Relaxed structures from a DFT study of these cases, among others:
- the reaction In(C2H5)* + F* + C2H6(g) → In(C2H5)2* + HF(g) at a top In atom (originally bonded to 3 O and 3 F) on fluorinated bixbyite In2O3(111), with 3.4 F per nm²
- the reaction In(C2H5)2* + F* → In vacancy + InF(C2H5)2(g) at a top In atom (originally bonded to 3 O and 3 F) on fluorinated bixbyite In2O3(111), with 3.4 F per nm²
- the reaction In* + 3 F* → In vacancy + InF3(g) at a top In atom (originally bonded to 3 O and 3 F) on fluorinated bixbyite In2O3(111), with 3.4 F per nm²
- the reaction In* + 3 F* + 2 C2H6(g) → In vacancy + InF(C2H5)2(g) + 2 HF(g) at a top In atom (originally bonded to 3 O and 3 F) on fluorinated bixbyite In2O3(111), with 3.4 F per nm²
- gaseous InF(C2H5)2
- the reaction In(C2H5)* + F* + Zn(C2H5)2(g) → In(C2H5)2* + ZnF(C2H5)(g) at a top In atom (originally bonded to 3 O and 3 F) on fluorinated bixbyite In2O3(111), with 3.4 F per nm²
- the reaction In* + 3 F* + 2 Zn(C2H5)2(g) → In vacancy + InF(C2H5)2(g) + 2 ZnF(C2H5)(g) at a top In atom (originally bonded to 3 O and 3 F) on fluorinated bixbyite In2O3(111), with 3.4 F per nm²
- a top In atom (originally bonded to 3 O and 3 F) carrying 1 C2H5 (the surface has 1 F fewer) on fluorinated bixbyite In2O3(111), with 3.4 F per nm²

They can include metastable forms and reference structures, such as a clean host or a free molecule. Learned potentials proposed many of the starting structures, and made any amorphous part.

A slab (4 C, 10 F, 10 H, 48 In and 66 O atoms), relaxed in r2SCAN+rVV10 with the first 43 atoms held:
138
Lattice="14.3236 0 0 -7.1618 12.4046 0 0 0 27.5" pbc="T T F"
F 4.151 0.143 6.001
F 12.12 3.526 6
F 5.206 8.733 6
F -0.077 6.39 6.285
F 1.662 9.144 6.285
F -1.592 9.274 6.285
O 3.451 6.006 6.653
O -3.689 6.41 6.653
O 0.23 12.391 6.653
O 8.844 3.03 6.839
O 5.36 3.228 6.839
O 7.274 6.145 6.839
O 10.521 0.148 6.889
O 2.026 3.216 6.889
O 8.93 9.039 6.889
In -1.907 5.341 7.19
In 3.485 8.084 7.189
In -1.586 11.382 7.19
In 3.672 1.929 7.34
In 7.034 1.99 7.258
In 10.812 2.217 7.339
In 9.079 5.097 7.258
In 5.366 5.315 7.258
In 6.993 8.256 7.339
In -0.003 8.269 7.433
In 1.715 5.209 7.535
In -3.512 8.311 7.535
In 1.789 11.287 7.535
In 0.351 2.24 7.654
In -5.401 10.977 7.653
In 5.042 11.591 7.654
O 1.878 0.639 7.798
O 12.827 1.309 7.797
O 6.772 10.455 7.797
O -0.246 4.362 8.107
O 3.502 10.012 8.106
O -3.265 10.432 8.107
O 5.278 0.785 8.201
O 11.001 4.179 8.202
O 5.2 7.438 8.201
O -1.668 7.31 8.318
O 1.661 7.307 8.317
O -0.001 10.191 8.318
O 7.291 2.25 9.363
O 5.446 4.957 9.365
O 8.725 5.21 9.361
O 10.532 1.833 9.562
O 3.472 2.363 9.566
O 7.471 8.197 9.555
O 1.949 4.892 9.721
O -3.904 8.267 9.72
O 1.949 11.654 9.717
O 0.295 2.033 9.815
O -5.543 11.111 9.8
O 5.24 11.649 9.806
In 6.87 10.204 10.141
In 2.04 0.834 10.175
In 5.37 1.324 10.203
In 12.558 1.338 10.214
In 10.484 3.992 10.2
In 5.621 7.071 10.192
In -0.012 4.144 10.284
In -3.562 10.336 10.282
In 3.569 10.341 10.29
In 7.157 4.14 10.393
In 8.753 1.195 10.536
In 1.787 6.931 10.452
In -2.058 7.396 10.453
In 0.273 10.493 10.452
In 3.795 4.219 10.556
In 8.919 6.998 10.553
O -0.28 6.303 10.787
O 1.857 9.016 10.799
O -1.561 9.497 10.782
O -1.92 3.438 10.922
O 5.126 9.012 10.876
O -3.226 12.339 10.912
O 6.847 0.063 11.089
O 10.835 5.907 11.093
O 3.788 6.419 11.095
O 5.523 3.097 11.433
O 8.868 3.279 11.427
O 7.07 6.072 11.436
O 1.725 0.921 12.236
O 7.129 10.393 12.193
O 12.562 1.008 12.284
O 0.336 4 12.411
O -3.857 10.107 12.414
O 3.574 10.696 12.44
O 9.023 0.75 12.632
O 3.233 4.21 12.713
O 9.198 7.482 12.703
In -0.316 6.03 12.941
O 1.543 6.977 12.924
O -1.897 7.59 12.907
In -1.77 9.671 12.936
O 0.367 10.265 12.894
In 2.116 9.138 12.958
In 5.406 9.501 13.037
In -1.607 2.963 13.124
In -3.801 12.281 13.119
In 7.099 0.082 13.219
In 10.714 6.079 13.212
In 3.686 6.226 13.211
In 1.805 2.699 13.264
In 8.611 9.463 13.262
In 10.957 0.225 13.353
In 8.942 2.892 13.518
In 5.159 3.195 13.526
In 7.347 6.317 13.527
O 3.838 8.231 13.739
O -1.876 11.596 13.749
O -1.93 4.984 13.758
O 6.977 2.136 13.906
O 8.976 5 13.917
O 5.506 5.282 13.908
O 3.638 1.834 14.02
O 10.875 2.303 14.028
O 6.935 8.312 14.025
F 0.07 2.461 14.482
F -5.088 11.087 14.486
F 5.257 11.126 14.522
F 2.77 11.914 15.108
H 0.018 0.117 15.97
H 5.407 8.245 16.083
H 2.986 9.016 16.075
H 12.151 1.41 16.209
In 4.311 11.269 16.517
C 14.005 0.508 16.931
C 3.654 9.26 16.906
C 12.489 0.7 16.971
C 4.798 8.249 16.989
H 0.194 1.463 17.078
H 4.414 7.232 17.124
H 7.189 12.23 17.711
H 5.46 8.456 17.833
H 3.056 9.263 17.82
H 12.152 1.08 17.937

A slab (4 C, 10 F, 10 H, 48 In and 66 O atoms), relaxed in r2SCAN+rVV10 with the first 43 atoms held:
138
Lattice="14.3236 0 0 -7.1618 12.4046 0 0 0 27.5" pbc="T T F"
F 4.151 0.143 6.001
F 12.12 3.526 6
F 5.206 8.733 6
F -0.077 6.39 6.285
F 1.662 9.144 6.285
F -1.592 9.274 6.285
O 3.451 6.006 6.653
O -3.689 6.41 6.653
O 0.23 12.391 6.653
O 8.844 3.03 6.839
O 5.36 3.228 6.839
O 7.274 6.145 6.839
O 10.521 0.148 6.889
O 2.026 3.216 6.889
O 8.93 9.039 6.889
In -1.907 5.341 7.19
In 3.485 8.084 7.189
In -1.586 11.382 7.19
In 3.672 1.929 7.34
In 7.034 1.99 7.258
In 10.812 2.217 7.339
In 9.079 5.097 7.258
In 5.366 5.315 7.258
In 6.993 8.256 7.339
In -0.003 8.269 7.433
In 1.715 5.209 7.535
In -3.512 8.311 7.535
In 1.789 11.287 7.535
In 0.351 2.24 7.654
In -5.401 10.977 7.653
In 5.042 11.591 7.654
O 1.878 0.639 7.798
O 12.827 1.309 7.797
O 6.772 10.455 7.797
O -0.246 4.362 8.107
O 3.502 10.012 8.106
O -3.265 10.432 8.107
O 5.278 0.785 8.201
O 11.001 4.179 8.202
O 5.2 7.438 8.201
O -1.668 7.31 8.318
O 1.661 7.307 8.317
O -0.001 10.191 8.318
O 7.291 2.252 9.362
O 5.448 4.956 9.365
O 8.726 5.212 9.361
O 10.533 1.834 9.562
O 3.472 2.362 9.565
O 7.471 8.198 9.555
O 1.949 4.89 9.72
O -3.904 8.267 9.72
O 1.949 11.653 9.718
O 0.297 2.034 9.815
O -5.543 11.111 9.801
O 5.238 11.649 9.807
In 6.869 10.205 10.143
In 2.04 0.834 10.175
In 5.37 1.324 10.203
In 12.559 1.339 10.212
In 10.484 3.993 10.2
In 5.622 7.072 10.192
In -0.011 4.144 10.284
In -3.562 10.335 10.282
In 3.568 10.34 10.294
In 7.157 4.142 10.393
In 8.752 1.195 10.532
In 1.788 6.93 10.45
In -2.057 7.397 10.453
In 0.274 10.491 10.455
In 3.796 4.217 10.552
In 8.919 6.999 10.554
O -0.279 6.303 10.788
O 1.859 9.012 10.803
O -1.562 9.496 10.781
O -1.919 3.439 10.92
O 5.127 9.013 10.878
O -3.226 12.339 10.912
O 6.847 0.064 11.086
O 10.836 5.907 11.093
O 3.789 6.416 11.089
O 5.524 3.096 11.432
O 8.867 3.281 11.425
O 7.07 6.074 11.437
O 1.726 0.919 12.237
O 7.128 10.395 12.197
O 12.572 1.009 12.281
O 0.337 4 12.412
O -3.856 10.107 12.415
O 3.569 10.694 12.448
O 9.023 0.753 12.626
O 3.235 4.205 12.709
O 9.199 7.483 12.703
In -0.315 6.032 12.942
O 1.546 6.972 12.927
O -1.896 7.592 12.907
In -1.768 9.672 12.936
O 0.367 10.267 12.884
In 2.114 9.127 12.967
In 5.407 9.499 13.041
In -1.602 2.966 13.123
In -3.8 12.28 13.12
In 7.101 0.083 13.215
In 10.715 6.08 13.212
In 3.69 6.218 13.204
In 10.96 0.234 13.341
In 1.805 2.697 13.264
In 8.612 9.464 13.264
In 8.943 2.894 13.516
In 5.161 3.191 13.524
In 7.347 6.32 13.528
O 3.85 8.22 13.729
O -1.927 4.987 13.761
O -1.873 11.597 13.75
O 6.979 2.135 13.906
O 8.976 5.001 13.918
O 5.508 5.277 13.907
O 3.638 1.833 14.023
O 10.879 2.312 14.016
O 6.939 8.315 14.03
F 0.072 2.457 14.486
F -5.088 11.088 14.487
F 5.226 11.128 14.53
F 2.766 12.013 15.125
H 1.765 9.746 15.419
H -0.009 0.036 15.899
H 4.058 8.663 16.133
H 1.658 8.158 16.209
H 12.191 1.383 16.318
C 1.969 9.199 16.349
In 4.262 11.267 16.514
C 3.434 9.295 16.768
C 14.041 0.381 16.897
C 12.537 0.623 17.025
H 0.27 1.308 17.072
H 1.299 9.645 17.087
H 7.238 12.046 17.617
H 3.565 8.967 17.8
H 12.262 0.959 18.026

A slab (4 C, 10 F, 10 H, 48 In and 66 O atoms), relaxed in r2SCAN+rVV10 with the first 43 atoms held:
138
Lattice="14.3236 0 0 -7.1618 12.4046 0 0 0 27.5" pbc="T T F"
F 4.151 0.143 6.001
F 12.12 3.526 6
F 5.206 8.733 6
F -0.077 6.39 6.285
F 1.662 9.144 6.285
F -1.592 9.274 6.285
O 3.451 6.006 6.653
O -3.689 6.41 6.653
O 0.23 12.391 6.653
O 8.844 3.03 6.839
O 5.36 3.228 6.839
O 7.274 6.145 6.839
O 10.521 0.148 6.889
O 2.026 3.216 6.889
O 8.93 9.039 6.889
In -1.907 5.341 7.19
In 3.485 8.084 7.189
In -1.586 11.382 7.19
In 3.672 1.929 7.34
In 7.034 1.99 7.258
In 10.812 2.217 7.339
In 9.079 5.097 7.258
In 5.366 5.315 7.258
In 6.993 8.256 7.339
In -0.003 8.269 7.433
In 1.715 5.209 7.535
In -3.512 8.311 7.535
In 1.789 11.287 7.535
In 0.351 2.24 7.654
In -5.401 10.977 7.653
In 5.042 11.591 7.654
O 1.878 0.639 7.798
O 12.827 1.309 7.797
O 6.772 10.455 7.797
O -0.246 4.362 8.107
O 3.502 10.012 8.106
O -3.265 10.432 8.107
O 5.278 0.785 8.201
O 11.001 4.179 8.202
O 5.2 7.438 8.201
O -1.668 7.31 8.318
O 1.661 7.307 8.317
O -0.001 10.191 8.318
O 5.429 4.944 9.345
O 7.305 2.24 9.362
O 8.712 5.188 9.35
O 7.452 8.211 9.539
O 10.54 1.843 9.574
O 3.476 2.363 9.56
O 1.941 4.877 9.734
O -3.901 8.265 9.701
O 1.951 11.651 9.722
O 0.305 2.051 9.813
O -5.546 11.113 9.808
O 5.262 11.648 9.826
In 2.049 0.833 10.146
In 5.384 1.327 10.192
In 12.572 1.351 10.161
In 10.466 4.04 10.203
In 5.607 7.091 10.196
In 6.9 10.2 10.245
In 0.006 4.139 10.302
In -3.577 10.311 10.29
In 3.583 10.324 10.285
In 7.142 4.128 10.383
In 3.805 4.225 10.54
In 1.773 6.925 10.451
In 8.896 6.985 10.481
In -2.065 7.378 10.47
In 0.264 10.492 10.456
In 8.771 1.188 10.554
O -0.273 6.254 10.808
O 1.845 9.008 10.787
O -1.576 9.512 10.792
O -1.922 3.481 10.861
O 5.153 9.03 10.939
O -3.207 12.326 10.868
O 6.869 0.081 11.097
O 10.824 5.926 11.139
O 3.771 6.437 11.082
O 5.526 3.087 11.42
O 8.873 3.25 11.427
O 6.983 6.015 11.41
O 1.744 0.933 12.205
O 12.625 1.111 12.245
O 7.21 10.347 12.318
O 3.536 10.707 12.405
O 9.016 7.476 12.487
O -3.88 10.155 12.458
O 0.241 3.898 12.579
O 9.056 0.718 12.702
O 3.224 4.235 12.672
O -1.852 7.613 12.82
O 1.53 6.956 12.928
In 2.11 9.124 12.937
O 0.368 10.264 12.91
In -1.789 3.102 13.001
In -0.345 6.033 12.969
In -1.792 9.669 12.97
In -3.747 12.299 13.023
In 5.433 9.538 13.147
In 7.097 0.095 13.212
In 11.054 0.233 13.246
In 1.888 2.703 13.231
In 3.685 6.246 13.202
In 10.642 6.364 13.334
In 8.711 9.339 13.43
In 8.95 2.955 13.528
In 5.214 3.225 13.507
In 7.321 6.334 13.489
O -2.027 5.067 13.749
O 3.827 8.251 13.743
O -1.86 11.603 13.748
O 3.745 1.819 13.92
O 7.013 2.151 13.91
O 8.964 5.049 13.902
O 5.482 5.291 13.911
O 10.869 2.268 14.03
O 6.927 8.295 14.121
F 4.979 11.274 14.462
F -4.087 8.152 14.622
F -5.096 11.359 14.593
F 0.927 2.125 15.009
H 6.92 10.024 16.027
H 13.186 0.006 16.078
H -2.49 11.849 16.053
In 1.5 0.386 16.26
H 3.779 1.768 16.374
C 6.731 12.054 16.825
C 3.436 0.956 17.015
C 6.667 10.536 16.958
C -2.707 12.223 17.054
H 5.658 10.208 17.225
H 5.401 0.16 17.487
H 7.345 10.159 17.728
H -3.051 11.38 17.658
H 13.65 0.14 17.772
H 3.258 1.362 18.015

A slab (4 C, 10 F, 10 H, 48 In and 66 O atoms), relaxed in r2SCAN+rVV10 with the first 43 atoms held:
138
Lattice="14.3236 0 0 -7.1618 12.4046 0 0 0 27.5" pbc="T T F"
F 4.151 0.143 6.001
F 12.12 3.526 6
F 5.206 8.733 6
F -0.077 6.39 6.285
F 1.662 9.144 6.285
F -1.592 9.274 6.285
O 3.451 6.006 6.653
O -3.689 6.41 6.653
O 0.23 12.391 6.653
O 8.844 3.03 6.839
O 5.36 3.228 6.839
O 7.274 6.145 6.839
O 10.521 0.148 6.889
O 2.026 3.216 6.889
O 8.93 9.039 6.889
In -1.907 5.341 7.19
In 3.485 8.084 7.189
In -1.586 11.382 7.19
In 3.672 1.929 7.34
In 7.034 1.99 7.258
In 10.812 2.217 7.339
In 9.079 5.097 7.258
In 5.366 5.315 7.258
In 6.993 8.256 7.339
In -0.003 8.269 7.433
In 1.715 5.209 7.535
In -3.512 8.311 7.535
In 1.789 11.287 7.535
In 0.351 2.24 7.654
In -5.401 10.977 7.653
In 5.042 11.591 7.654
O 1.878 0.639 7.798
O 12.827 1.309 7.797
O 6.772 10.455 7.797
O -0.246 4.362 8.107
O 3.502 10.012 8.106
O -3.265 10.432 8.107
O 5.278 0.785 8.201
O 11.001 4.179 8.202
O 5.2 7.438 8.201
O -1.668 7.31 8.318
O 1.661 7.307 8.317
O -0.001 10.191 8.318
O 5.415 4.923 9.348
O 8.708 5.178 9.349
O 7.29 2.253 9.353
O 7.467 8.172 9.52
O 10.547 1.837 9.562
O 3.466 2.36 9.566
O 1.944 4.909 9.726
O -3.907 8.279 9.722
O 1.956 11.652 9.72
O 0.292 2.034 9.825
O -5.536 11.115 9.81
O 5.283 11.639 9.817
In 2.032 0.843 10.152
In 5.391 1.336 10.186
In 12.556 1.331 10.243
In 10.503 4.018 10.221
In 5.607 7.02 10.166
In 6.912 10.174 10.159
In -0.012 4.157 10.293
In -3.572 10.324 10.292
In 3.587 10.341 10.272
In 7.139 4.12 10.392
In 8.759 1.204 10.505
In 1.788 6.976 10.481
In 8.909 6.958 10.474
In -2.058 7.393 10.474
In 0.27 10.487 10.473
In 3.772 4.22 10.562
O -0.258 6.309 10.786
O 5.15 8.978 10.805
O -1.603 9.533 10.793
O -1.914 3.424 10.936
O 1.908 9.058 10.873
O -3.21 12.34 10.86
O 6.852 0.078 11.086
O 10.838 5.922 11.128
O 3.776 6.425 11.112
O 5.501 3.084 11.438
O 8.87 3.282 11.417
O 6.967 5.997 11.426
O 1.756 0.907 12.238
O 7.247 10.172 12.247
O 12.527 1.013 12.331
O 0.315 3.999 12.43
O 3.802 10.703 12.41
O 8.994 7.381 12.505
O -3.883 10.235 12.536
O 9.032 0.773 12.58
O 3.209 4.205 12.711
O -1.858 7.614 12.808
O 0.334 10.275 12.82
In 5.452 9.341 12.897
In -0.318 6.043 12.951
O 1.537 7.024 12.979
In -1.781 9.674 12.975
In -3.648 12.395 12.984
In 2.175 9.337 13.099
In 7.156 0.065 13.224
In -1.656 2.986 13.157
In 3.611 6.239 13.223
In 1.781 2.703 13.262
In 10.683 6.267 13.331
In 10.881 0.204 13.363
In 8.784 9.236 13.378
In 8.948 2.917 13.511
In 5.164 3.21 13.53
In 7.324 6.208 13.502
O -1.97 5.017 13.739
O 3.863 8.257 13.764
O -1.841 11.625 13.763
O 6.987 2.138 13.89
O 8.982 4.993 13.931
O 5.447 5.284 13.942
O 3.64 1.85 14.024
O 10.839 2.232 14.111
O 6.868 8.197 14.154
H 6.008 11.425 14.343
F 0.057 2.409 14.479
F 2.388 11.233 14.522
F -4.047 7.959 14.627
F -5.762 10.28 15.174
H 4.522 10.883 15.244
C 5.583 11.146 15.323
H 12.466 0.821 15.975
In 6.726 9.387 15.98
H 8.616 6.834 16.225
C 5.806 12.309 16.303
H 14.028 0.147 16.39
H 6.967 6.201 16.406
C 7.789 6.702 16.928
H 5.424 12.067 17.297
C 7.346 8.033 17.531
H 8.137 6.011 17.701
H 8.17 8.524 18.054
H 6.535 7.902 18.248

A slab (4 C, 10 F, 10 H, 48 In and 66 O atoms), relaxed in r2SCAN+rVV10 with the first 43 atoms held:
138
Lattice="14.3236 0 0 -7.1618 12.4046 0 0 0 27.5" pbc="T T F"
F 4.151 0.143 6.001
F 12.12 3.526 6
F 5.206 8.733 6
F -0.077 6.39 6.285
F 1.662 9.144 6.285
F -1.592 9.274 6.285
O 3.451 6.006 6.653
O -3.689 6.41 6.653
O 0.23 12.391 6.653
O 8.844 3.03 6.839
O 5.36 3.228 6.839
O 7.274 6.145 6.839
O 10.521 0.148 6.889
O 2.026 3.216 6.889
O 8.93 9.039 6.889
In -1.907 5.341 7.19
In 3.485 8.084 7.189
In -1.586 11.382 7.19
In 3.672 1.929 7.34
In 7.034 1.99 7.258
In 10.812 2.217 7.339
In 9.079 5.097 7.258
In 5.366 5.315 7.258
In 6.993 8.256 7.339
In -0.003 8.269 7.433
In 1.715 5.209 7.535
In -3.512 8.311 7.535
In 1.789 11.287 7.535
In 0.351 2.24 7.654
In -5.401 10.977 7.653
In 5.042 11.591 7.654
O 1.878 0.639 7.798
O 12.827 1.309 7.797
O 6.772 10.455 7.797
O -0.246 4.362 8.107
O 3.502 10.012 8.106
O -3.265 10.432 8.107
O 5.278 0.785 8.201
O 11.001 4.179 8.202
O 5.2 7.438 8.201
O -1.668 7.31 8.318
O 1.661 7.307 8.317
O -0.001 10.191 8.318
O 7.289 2.245 9.32
O 5.434 4.938 9.319
O 8.711 5.192 9.32
O 10.558 1.834 9.537
O 7.449 8.218 9.542
O 3.456 2.308 9.558
O 1.944 4.883 9.689
O -3.912 8.296 9.713
O 1.983 11.644 9.71
O 0.29 2.024 9.833
O -5.562 11.142 9.846
O 5.277 11.644 9.843
In 2.025 0.865 10.248
In 5.362 1.254 10.233
In 12.551 1.347 10.17
In 10.501 4.029 10.207
In 5.569 7.043 10.191
In 6.905 10.192 10.173
In 0.001 4.153 10.297
In -3.589 10.347 10.343
In 3.593 10.349 10.307
In 8.732 1.209 10.423
In 7.145 4.118 10.355
In 3.814 4.204 10.449
In 8.908 6.96 10.425
In 1.795 6.933 10.465
In -2.058 7.406 10.468
In 0.282 10.484 10.466
O -0.28 6.277 10.763
O 1.94 9.046 10.795
O -1.606 9.548 10.782
O -1.922 3.382 10.937
O 5.2 9.036 10.904
O 6.855 0.034 11.095
O 10.867 5.912 11.101
O 3.767 6.452 11.12
O -3.319 12.371 11.062
O 5.585 3.035 11.367
O 8.877 3.327 11.366
O 6.975 6.007 11.367
O 12.626 0.935 12.322
O 9.065 0.843 12.42
O 1.529 0.972 12.379
O 3.299 4.12 12.431
O 9.017 7.353 12.435
O 7.205 10.445 12.385
O 0.277 3.991 12.452
O -3.906 10.109 12.54
O 3.745 10.673 12.582
O 1.497 7.008 12.815
O -1.86 7.619 12.803
O 0.408 10.212 12.801
In -0.333 6.046 12.952
In 2.138 9.102 12.976
In 5.413 9.26 13.022
In -1.751 9.682 12.96
In -1.675 3.066 13.103
In 7.295 0.011 13.299
In 3.489 6.049 13.309
In 10.666 6.258 13.299
In -3.743 12.32 13.314
In 14.274 0.01 13.353
In 10.78 0.247 13.355
In 8.927 2.945 13.446
In 1.882 2.964 13.435
In 5.231 3.18 13.445
In 7.287 6.196 13.447
In 8.77 9.145 13.381
O -1.986 5.047 13.758
O 3.807 8.122 13.758
O -1.752 11.595 13.751
O 7.037 2.108 13.871
O 8.964 5.004 13.898
O 5.451 5.237 13.879
O 3.669 1.946 13.989
O 10.866 2.283 13.971
O 6.941 8.219 14.014
F 0 2.206 14.381
F 2.162 4.816 14.626
F -4.14 7.908 14.634
F 1.97 11.937 14.612
H 5.029 11.239 14.739
C 5.813 11.937 15.091
H 12.504 0.52 15.214
C -4.75 11.944 15.278
H 8.429 10.068 15.408
H 1.551 0.195 15.455
H -4.136 9.885 15.662
H 3.22 0.014 15.843
C -4.984 10.55 15.823
H 6.578 10.41 16.442
C 6.25 11.448 16.469
H -5.194 10.533 16.898
H 7.063 12.056 16.866
H 5.418 11.508 17.174

A slab (4 C, 10 F, 10 H, 48 In and 66 O atoms), relaxed in r2SCAN+rVV10 with the first 43 atoms held:
138
Lattice="14.3236 0 0 -7.1618 12.4046 0 0 0 27.5" pbc="T T F"
F 4.151 0.143 6.001
F 12.12 3.526 6
F 5.206 8.733 6
F -0.077 6.39 6.285
F 1.662 9.144 6.285
F -1.592 9.274 6.285
O 3.451 6.006 6.653
O -3.689 6.41 6.653
O 0.23 12.391 6.653
O 8.844 3.03 6.839
O 5.36 3.228 6.839
O 7.274 6.145 6.839
O 10.521 0.148 6.889
O 2.026 3.216 6.889
O 8.93 9.039 6.889
In -1.907 5.341 7.19
In 3.485 8.084 7.189
In -1.586 11.382 7.19
In 3.672 1.929 7.34
In 7.034 1.99 7.258
In 10.812 2.217 7.339
In 9.079 5.097 7.258
In 5.366 5.315 7.258
In 6.993 8.256 7.339
In -0.003 8.269 7.433
In 1.715 5.209 7.535
In -3.512 8.311 7.535
In 1.789 11.287 7.535
In 0.351 2.24 7.654
In -5.401 10.977 7.653
In 5.042 11.591 7.654
O 1.878 0.639 7.798
O 12.827 1.309 7.797
O 6.772 10.455 7.797
O -0.246 4.362 8.107
O 3.502 10.012 8.106
O -3.265 10.432 8.107
O 5.278 0.785 8.201
O 11.001 4.179 8.202
O 5.2 7.438 8.201
O -1.668 7.31 8.318
O 1.661 7.307 8.317
O -0.001 10.191 8.318
O 7.305 2.24 9.363
O 5.448 4.957 9.367
O 8.728 5.204 9.362
O 10.523 1.834 9.554
O 3.484 2.362 9.562
O 7.467 8.214 9.563
O 1.953 4.886 9.717
O -3.908 8.27 9.718
O 1.946 11.65 9.719
O 0.307 2.04 9.813
O -5.551 11.137 9.819
O 5.23 11.645 9.799
In 2.044 0.866 10.214
In 5.378 1.325 10.196
In 12.56 1.354 10.152
In 10.48 3.995 10.197
In 5.612 7.082 10.204
In 6.86 10.217 10.171
In -0.001 4.148 10.293
In -3.571 10.339 10.278
In 3.568 10.321 10.282
In 7.163 4.136 10.385
In -2.063 7.394 10.45
In 0.272 10.484 10.45
In 1.782 6.918 10.451
In 8.912 7.003 10.548
In 8.762 1.18 10.555
In 3.8 4.213 10.557
O -0.288 6.307 10.787
O 1.842 9.003 10.783
O -1.568 9.5 10.783
O -1.919 3.456 10.895
O 5.13 9.018 10.913
O -3.218 12.339 10.919
O 6.856 0.063 11.091
O 10.819 5.914 11.089
O 3.782 6.416 11.101
O 5.553 3.081 11.427
O 8.877 3.243 11.432
O 7.079 6.07 11.424
O 12.592 1.03 12.194
O 7.096 10.452 12.23
O 1.849 1.077 12.294
O 0.333 4.032 12.423
O -3.867 10.11 12.409
O 3.513 10.69 12.41
O 9.038 0.691 12.702
O 3.295 4.166 12.692
O 9.188 7.498 12.706
In -0.332 6.026 12.949
O 1.538 6.955 12.906
O -1.907 7.586 12.911
In 2.1 9.1 12.937
In -1.777 9.661 12.936
O 0.356 10.248 12.905
In -1.622 2.966 13.088
In 5.37 9.558 13.119
In -3.786 12.283 13.108
In 7.071 0.08 13.206
In 10.699 6.088 13.208
In 3.668 6.21 13.225
In 11.052 0.215 13.27
In 8.591 9.487 13.259
In 1.78 2.816 13.424
In 8.96 2.882 13.525
In 5.212 3.242 13.507
In 7.351 6.351 13.515
O -1.963 4.974 13.742
O 3.818 8.226 13.746
O -1.881 11.58 13.769
O 6.994 2.13 13.902
O 8.966 4.994 13.899
O 5.525 5.317 13.88
O 10.88 2.237 14.018
O 6.929 8.343 14.018
O 3.794 1.779 14.145
F -0.082 2.305 14.382
F -5.066 11.114 14.473
F 4.977 11.253 14.481
F 2.167 3.633 15.347
H 0.66 0.457 15.77
H 5.301 4.248 16.021
In 3.514 2.159 16.286
H 6.866 2.276 16.432
C 0.864 0.576 16.833
C 5.123 3.522 16.823
H -4.352 12.03 16.75
C 2.36 0.544 17.135
H 0.398 1.511 17.147
C 6.426 2.847 17.253
H -6.809 12.163 17.351
H 7.17 3.583 17.574
H 4.701 4.113 17.643
H 6.272 2.16 18.089
H 2.551 0.568 18.211

A molecule (4 C, 1 F, 10 H and 1 In atoms), relaxed in r2SCAN+rVV10:
16
pbc="F F F"
In 0.167 0.108 0.094
F -1.356 -0.854 -0.76
C 1.21 1.003 -1.564
C 0.311 1.107 -2.793
H 2.078 0.367 -1.759
H 1.6 1.975 -1.257
H -0.109 0.14 -3.066
H 0.867 1.492 -3.653
H -0.531 1.779 -2.621
C -0.096 -0.281 2.197
C -0.947 -1.526 2.429
H 0.883 -0.358 2.673
H -0.575 0.61 2.612
H -0.449 -2.428 2.07
H -1.152 -1.668 3.494
H -1.901 -1.464 1.905

A molecule (8 C, 2 F, 20 H and 2 In atoms), relaxed in r2SCAN+rVV10:
32
pbc="F F F"
In -0.653 1.394 0.094
F -0.889 -0.697 -0.403
C -0.766 2.301 -1.854
C -1.869 1.686 -2.715
H 0.218 2.142 -2.3
H -0.903 3.379 -1.751
H -1.771 0.601 -2.784
H -1.848 2.084 -3.733
H -2.862 1.892 -2.31
C -1.195 1.306 2.178
C -2.44 0.454 2.423
H -1.322 2.314 2.576
H -0.32 0.875 2.671
H -2.343 -0.54 1.983
H -3.334 0.91 1.991
H -2.631 0.324 3.492
In 1.089 -1.48 -0.013
F 1.375 0.653 0.188
C 1.79 -1.836 -2.015
C 1.519 -0.634 -2.915
H 2.856 -2.071 -1.974
H 1.285 -2.731 -2.385
H 2.031 0.259 -2.554
H 1.858 -0.818 -3.939
H 0.454 -0.401 -2.96
C 0.936 -1.99 2.074
C 1.997 -1.294 2.924
H -0.07 -1.673 2.363
H 0.978 -3.073 2.2
H 1.99 -0.213 2.774
H 1.839 -1.48 3.991
H 3.003 -1.643 2.683

A molecule (8 C, 2 F, 20 H and 2 In atoms), relaxed in r2SCAN+rVV10:
32
pbc="F F F"
In 0.861 0.601 -0.358
F -1.283 0.62 -0.145
C 1.181 0.556 -2.487
C 2.392 1.334 -2.996
H 0.256 0.931 -2.931
H 1.248 -0.501 -2.752
H 2.331 2.395 -2.745
H 2.482 1.266 -4.084
H 3.325 0.956 -2.573
C 1.474 1.38 1.558
C 2.978 1.559 1.75
H 0.944 2.324 1.703
H 1.066 0.675 2.287
H 3.396 2.275 1.039
H 3.519 0.62 1.619
H 3.213 1.927 2.753
In -1.702 -1.367 0.602
F 0.412 -1.446 0.152
C -2.525 -2.304 -1.15
C -1.72 -1.934 -2.393
H -3.567 -1.986 -1.242
H -2.538 -3.384 -0.99
H -0.681 -2.255 -2.305
H -1.713 -0.855 -2.558
H -2.136 -2.401 -3.292
C -1.667 -0.988 2.722
C -2.071 0.444 3.069
H -0.637 -1.192 3.028
H -2.301 -1.711 3.237
H -3.112 0.646 2.807
H -1.462 1.177 2.538
H -1.963 0.638 4.14
